Relaxed structures: P4/nmm BaHCl(001) on P42/mnm TiO2(100)

3 cells of BaHCl(001) on 4 of TiO2(100), with [110] along [001]; the film is strained by −1.0% and −4.3% in the plane and +3.3% along its normal. The learned potential PET-MAD placed the film on the substrate, for up to three pairs of terminations. DFT then relaxed up to 6 Å on each side of the interface, with the rest of the substrate held and the rest of the film rigid, and the same atoms of each slab alone.

The interface (18 Ba, 18 Cl, 18 H, 64 O and 32 Ti atoms), relaxed in r2SCAN+rVV10:
150
Lattice="-5.9148 0 0 -2.9574 -9.175 0 0 0 53.76" pbc="T T F"
O -5.917 -7.46 6.815
O -2.959 -7.46 6.815
O -5.917 -2.873 6.815
O -2.959 -2.873 6.815
Ti -7.397 -6.964 7.79
Ti -4.44 -6.964 7.79
Ti -4.44 -2.377 7.79
Ti -1.482 -2.377 7.79
O -5.912 -5.762 8.572
O -2.955 -5.762 8.572
O -5.912 -1.175 8.572
O -2.955 -1.175 8.572
O -7.393 -8.17 9.158
O -4.435 -8.17 9.158
O -4.435 -3.583 9.158
O -1.478 -3.583 9.158
Ti -5.925 -4.62 10.032
Ti -2.967 -4.62 10.032
Ti -5.925 -0.033 10.032
Ti -2.967 -0.033 10.032
O -7.394 -5.435 10.927
O -4.437 -5.435 10.927
O -4.437 -0.848 10.927
O -1.479 -0.848 10.927
O -5.914 -7.725 11.441
O -2.957 -7.725 11.441
O -5.914 -3.138 11.441
O -2.957 -3.138 11.441
Ti -7.393 -6.881 12.345
Ti -4.436 -6.881 12.345
Ti -4.436 -2.294 12.345
Ti -1.479 -2.294 12.345
O -5.915 -5.983 13.243
O -2.957 -5.983 13.243
O -5.915 -1.396 13.243
O -2.957 -1.396 13.243
O -7.393 -8.277 13.741
O -4.436 -8.277 13.741
O -4.436 -3.689 13.741
O -1.479 -3.689 13.741
Ti -5.915 -4.588 14.639
Ti -2.957 -4.588 14.639
Ti -2.957 0 14.639
Ti 0 0 14.639
O -7.394 -5.485 15.537
O -4.436 -5.485 15.537
O -4.436 -0.898 15.537
O -1.479 -0.898 15.537
O -5.915 -7.779 16.035
O -2.957 -7.779 16.035
O -5.915 -3.192 16.035
O -2.957 -3.192 16.035
Ti -7.393 -6.881 16.933
Ti -4.436 -6.881 16.933
Ti -4.436 -2.294 16.933
Ti -1.479 -2.294 16.933
O -5.915 -5.983 17.831
O -2.957 -5.983 17.831
O -5.915 -1.396 17.831
O -2.957 -1.396 17.831
O -7.393 -8.277 18.328
O -4.436 -8.277 18.328
O -4.436 -3.689 18.328
O -1.479 -3.689 18.328
Ti -5.915 -4.588 19.226
Ti -2.957 -4.588 19.226
Ti -2.957 0 19.226
Ti 0 0 19.226
O -7.391 -5.449 20.125
O -4.439 -5.45 20.125
O -4.437 -0.858 20.117
O -1.478 -0.858 20.118
O -2.957 -3.158 20.649
O -5.916 -3.147 20.64
O -5.915 -7.747 20.655
O -2.958 -7.75 20.657
Ti -7.395 -6.915 21.544
Ti -4.436 -6.914 21.545
Ti -4.445 -2.312 21.533
Ti -1.468 -2.31 21.535
O -5.915 -5.868 22.407
O -2.959 -5.871 22.382
O -5.915 -1.26 22.404
O -2.959 -1.282 22.359
O -7.388 -8.059 23.011
O -4.444 -8.059 23.014
O -4.45 -3.47 22.988
O -1.466 -3.469 22.992
Ti -2.958 -4.651 23.74
Ti -2.958 -0.104 23.737
Ti -5.916 -4.667 23.785
Ti -5.917 -0.06 23.836
O -7.419 -5.181 24.73
O -4.412 -5.171 24.736
O -4.418 -0.665 24.709
O -1.5 -0.675 24.706
Cl -2.978 -7.841 26.583
Cl -2.979 -1.946 27.092
Cl -5.938 -4.814 27.323
Ba -5.939 -7.939 27.95
Ba -2.981 -4.896 28.014
Ba -5.938 -1.777 27.979
H -7.437 -6.483 29.517
H -4.44 -6.482 29.517
H -4.476 -0.229 29.491
H -1.486 -0.229 29.491
H -4.456 -3.306 29.574
H -1.507 -3.306 29.574
Ba -5.939 -4.872 31.016
Ba -2.981 -7.933 31.119
Ba -2.981 -1.795 31.055
Cl -5.939 -7.925 32.127
Cl -2.981 -4.866 32.127
Cl -5.939 -1.808 32.127
Cl -2.981 -7.924 34.314
Cl -5.938 -4.866 34.314
Cl -2.981 -1.808 34.314
Ba -5.94 -7.924 35.38
Ba -2.982 -4.866 35.38
Ba -5.94 -1.808 35.38
H -7.418 -6.395 36.933
H -4.463 -6.393 36.931
H -4.461 -3.337 36.933
H -1.506 -3.335 36.931
H -4.463 -0.276 36.931
H -1.504 -0.278 36.933
Ba -2.982 -7.923 38.484
Ba -5.94 -4.864 38.484
Ba -2.982 -1.806 38.484
Cl -5.939 -7.925 39.55
Cl -2.981 -4.866 39.55
Cl -5.939 -1.808 39.55
Cl -2.981 -7.924 41.737
Cl -5.938 -4.866 41.737
Cl -2.981 -1.808 41.737
Ba -5.94 -7.922 42.799
Ba -2.983 -4.864 42.799
Ba -5.94 -1.806 42.799
H -4.462 -6.392 44.35
H -1.504 -3.334 44.35
H -4.462 -0.276 44.35
H -7.419 -6.396 44.351
H -4.461 -3.338 44.351
H -1.504 -0.28 44.351
Ba -2.977 -7.918 45.904
Ba -5.934 -4.86 45.904
Ba -2.977 -1.802 45.904
Cl -5.933 -7.919 47.03
Cl -2.976 -4.861 47.03
Cl -5.933 -1.802 47.03

The strained slab of P4/nmm BaHCl(001) alone (18 Ba, 18 Cl and 18 H atoms), relaxed in r2SCAN+rVV10:
54
Lattice="-5.9148 0 0 -2.9574 -9.175 0 0 0 33.6" pbc="T T F"
Cl -2.986 -7.893 6.701
Cl -5.943 -4.835 6.701
Cl -2.986 -1.777 6.701
Ba -5.945 -7.892 7.824
Ba -2.987 -4.834 7.824
Ba -5.945 -1.775 7.824
H -7.427 -6.366 9.38
H -4.468 -6.369 9.379
H -4.47 -3.307 9.38
H -1.511 -3.31 9.379
H -4.468 -0.252 9.379
H -1.512 -0.249 9.38
Ba -2.987 -7.895 10.932
Ba -5.944 -4.836 10.932
Ba -2.987 -1.778 10.932
Cl -5.944 -7.897 11.996
Cl -2.987 -4.839 11.996
Cl -5.944 -1.781 11.996
Cl -2.986 -7.897 14.183
Cl -5.944 -4.839 14.183
Cl -2.986 -1.78 14.183
Ba -5.945 -7.897 15.249
Ba -2.987 -4.839 15.249
Ba -5.945 -1.78 15.249
H -7.424 -6.368 16.802
H -4.468 -6.366 16.8
H -4.466 -3.309 16.802
H -1.511 -3.307 16.8
H -1.509 -0.251 16.802
H -4.468 -0.249 16.8
Ba -2.988 -7.895 18.353
Ba -5.945 -4.837 18.353
Ba -2.988 -1.779 18.353
Cl -5.944 -7.897 19.419
Cl -2.987 -4.839 19.419
Cl -5.944 -1.781 19.419
Cl -2.986 -7.897 21.606
Cl -5.944 -4.839 21.606
Cl -2.986 -1.78 21.606
Ba -5.946 -7.895 22.668
Ba -2.988 -4.837 22.668
Ba -5.946 -1.778 22.668
H -7.424 -6.369 24.22
H -4.467 -6.365 24.219
H -4.467 -3.311 24.22
H -1.51 -3.307 24.219
H -1.509 -0.253 24.22
H -4.467 -0.248 24.219
Ba -2.982 -7.891 25.773
Ba -5.94 -4.833 25.773
Ba -2.982 -1.774 25.773
Cl -5.939 -7.892 26.899
Cl -2.981 -4.833 26.899
Cl -5.939 -1.775 26.899
